Relaxed crystal structures

NiRuSbO6 (P-421m), relaxed in r2SCAN+U:
{"group": "P-42_1m", "cell": {"a": 4.611, "c": 9.16}, "sites": [["Ni", "2c", 0, 0.5, 0.7533], ["Ru", "2c", 0, 0.5, 0.0769], ["Sb", "2c", 0, 0.5, 0.4148], ["O", "4e", 0.2992, 0.7992, 0.0744], ["O", "4e", 0.3033, 0.8033, 0.4201], ["O", "4e", 0.309, 0.809, 0.7552]]}

NiFeVO5 (C2/c), relaxed in r2SCAN:
{"group": "C2/c", "cell": {"a": 7.75, "b": 7.753, "c": 7.533, "beta": 123.25}, "sites": [["Ni", "4a", 0, 0, 0], ["Fe", "4c", 0.25, 0.25, 0], ["V", "4e", 0, 0.367, 0.25], ["O", "4e", 0, 0.8531, 0.25], ["O", "8f", 0.0722, 0.2381, 0.1182], ["O", "8f", 0.2964, -0.0016, 0.087]]}

NiCrO(AsO4) (C2/c), relaxed in r2SCAN:
{"group": "C2/c", "cell": {"a": 7.721, "b": 7.716, "c": 7.229, "beta": 122.32}, "sites": [["Ni", "4a", 0, 0, 0], ["Cr", "4c", 0.25, 0.25, 0], ["As", "4e", 0, 0.3737, 0.25], ["O", "4e", 0, 0.8546, 0.25], ["O", "8f", 0.0866, 0.238, 0.1357], ["O", "8f", 0.2998, -0.0016, 0.0741]]}

NiMnO(AsO4) (C2/c), relaxed in r2SCAN:
{"group": "C2/c", "cell": {"a": 7.548, "b": 8.009, "c": 7.244, "beta": 123.26}, "sites": [["Ni", "4a", 0, 0, 0], ["Mn", "4c", 0.25, 0.25, 0], ["As", "4e", 0, 0.3608, 0.25], ["O", "4e", 0, 0.849, 0.25], ["O", "8f", 0.0941, 0.228, 0.1413], ["O", "8f", 0.299, -0.0173, 0.0674]]}

NiGaO(AsO4) (C2/c), relaxed in r2SCAN:
{"group": "C2/c", "cell": {"a": 7.721, "b": 7.758, "c": 7.269, "beta": 123.43}, "sites": [["Ni", "4a", 0, 0, 0], ["Ga", "4c", 0.25, 0.25, 0], ["As", "4e", 0, 0.3697, 0.25], ["O", "4e", 0, 0.85, 0.25], ["O", "8f", 0.0879, 0.2363, 0.1369], ["O", "8f", 0.2986, -0.0037, 0.0737]]}
